Relaxed structures from a DFT study of O at the (10-11)[1-210] symmetric tilt grain boundary in hcp Ru

They can include metastable forms and reference structures, such as a clean host or a free molecule. Learned potentials proposed many of the starting structures, and made any amorphous part.

A bicrystal and its third vector (ORu140), relaxed in r2SCAN:
141
Lattice="6.7603 -4.8633 0.0038 6.7603 4.8633 -0.0038 0 -0.0223 28.9493" pbc="T T T"
Ru 6.082 -2.669 0.002
Ru 8.787 -2.669 0.002
Ru 2.026 -0.428 0.004
Ru 4.731 -0.428 0.004
Ru 7.435 -0.428 0.004
Ru 10.139 -0.428 0.004
Ru 12.843 -0.428 0.004
Ru 4.731 2.195 0.001
Ru 7.435 2.194 0.002
Ru 10.139 2.195 0.001
Ru 7.435 -4.099 1.889
Ru 3.379 0.765 1.887
Ru 6.084 0.764 1.888
Ru 8.786 0.764 1.888
Ru 11.491 0.765 1.887
Ru 4.732 -1.52 2.28
Ru 7.435 -1.521 2.282
Ru 10.138 -1.52 2.28
Ru 6.083 3.341 2.275
Ru 8.787 3.341 2.275
Ru 6.083 -3.011 3.982
Ru 8.787 -3.011 3.982
Ru 4.73 1.854 3.976
Ru 7.435 1.854 3.976
Ru 10.139 1.854 3.976
Ru 0.674 -0.392 4.3
Ru 3.377 -0.393 4.299
Ru 6.084 -0.396 4.301
Ru 8.786 -0.396 4.301
Ru 11.492 -0.393 4.299
Ru 4.728 -1.881 6.019
Ru 7.435 -1.884 6.028
Ru 10.141 -1.881 6.019
Ru 6.083 2.987 6.017
Ru 8.787 2.987 6.017
Ru 6.081 -4.124 6.367
Ru 2.027 0.739 6.363
Ru 4.732 0.74 6.361
Ru 7.435 0.744 6.365
Ru 10.137 0.74 6.361
Ru 6.077 -0.751 8.075
Ru 8.792 -0.751 8.075
Ru 3.384 -0.748 8.069
Ru 11.485 -0.748 8.069
Ru 7.434 4.11 8.07
Ru 4.734 -2.998 8.42
Ru 7.434 -2.99 8.426
Ru 3.375 1.865 8.416
Ru 6.073 1.874 8.413
Ru 8.796 1.874 8.413
Ru 2.042 0.369 10.145
Ru 4.721 0.38 10.143
Ru 7.434 0.394 10.066
Ru 10.147 0.38 10.143
Ru 12.826 0.369 10.145
Ru 3.392 -1.877 10.47
Ru 6.077 -1.861 10.454
Ru 8.791 -1.861 10.454
Ru 4.716 2.986 10.467
Ru 7.434 2.985 10.463
Ru 7.434 -3.538 12.102
Ru 4.742 -3.372 12.199
Ru 3.366 1.491 12.196
Ru 6.04 1.549 12.192
Ru 8.828 1.549 12.192
Ru 7.434 -0.505 12.391
Ru 2.042 -0.8 12.591
Ru 4.733 -0.776 12.575
Ru 10.135 -0.776 12.575
Ru 6.066 4.063 12.588
O 7.434 -2.112 13.444
Ru 3.364 -2.27 14.486
Ru 0.674 0.348 14.507
Ru 3.401 0.341 14.493
Ru 11.467 0.341 14.493
Ru 6.085 0.369 14.473
Ru 8.783 0.369 14.473
Ru 4.744 2.593 14.482
Ru 7.434 2.617 14.504
Ru 5.919 -2.28 14.669
Ru 8.948 -2.28 14.669
Ru 2.023 -0.816 16.39
Ru 4.723 -0.805 16.425
Ru 7.434 -0.801 16.412
Ru 10.145 -0.805 16.425
Ru 6.084 4.048 16.387
Ru 4.729 -3.398 16.792
Ru 7.434 -3.401 16.815
Ru 3.378 1.465 16.788
Ru 6.082 1.469 16.779
Ru 8.786 1.469 16.779
Ru 3.382 -1.911 18.499
Ru 6.082 -1.91 18.5
Ru 8.786 -1.91 18.5
Ru 4.725 2.952 18.495
Ru 7.434 2.956 18.491
Ru 2.031 0.334 18.811
Ru 4.738 0.334 18.827
Ru 7.434 0.337 18.805
Ru 10.13 0.334 18.827
Ru 12.837 0.334 18.811
Ru 4.73 -3.044 20.537
Ru 7.434 -3.043 20.54
Ru 3.378 1.819 20.534
Ru 6.087 1.826 20.536
Ru 8.782 1.826 20.536
Ru 3.378 -0.797 20.885
Ru 6.083 -0.795 20.885
Ru 8.785 -0.795 20.885
Ru 11.491 -0.797 20.885
Ru 7.434 4.065 20.879
Ru 6.084 -4.169 22.589
Ru 2.025 0.695 22.585
Ru 4.731 0.696 22.587
Ru 7.434 0.698 22.588
Ru 10.138 0.696 22.587
Ru 4.732 -1.924 22.935
Ru 7.434 -1.923 22.935
Ru 10.137 -1.924 22.935
Ru 6.082 2.94 22.932
Ru 8.787 2.94 22.932
Ru 0.674 -0.438 24.657
Ru 3.379 -0.439 24.657
Ru 6.083 -0.438 24.657
Ru 8.786 -0.438 24.657
Ru 11.49 -0.439 24.657
Ru 6.082 -3.055 24.976
Ru 8.787 -3.055 24.976
Ru 4.73 1.809 24.973
Ru 7.435 1.808 24.973
Ru 10.139 1.809 24.973
Ru 4.729 -1.565 26.677
Ru 7.435 -1.567 26.677
Ru 10.14 -1.565 26.677
Ru 6.083 3.297 26.673
Ru 8.787 3.297 26.673
Ru 7.435 -4.143 27.065
Ru 3.378 0.721 27.063
Ru 6.083 0.719 27.063
Ru 8.787 0.719 27.063
Ru 11.492 0.721 27.063
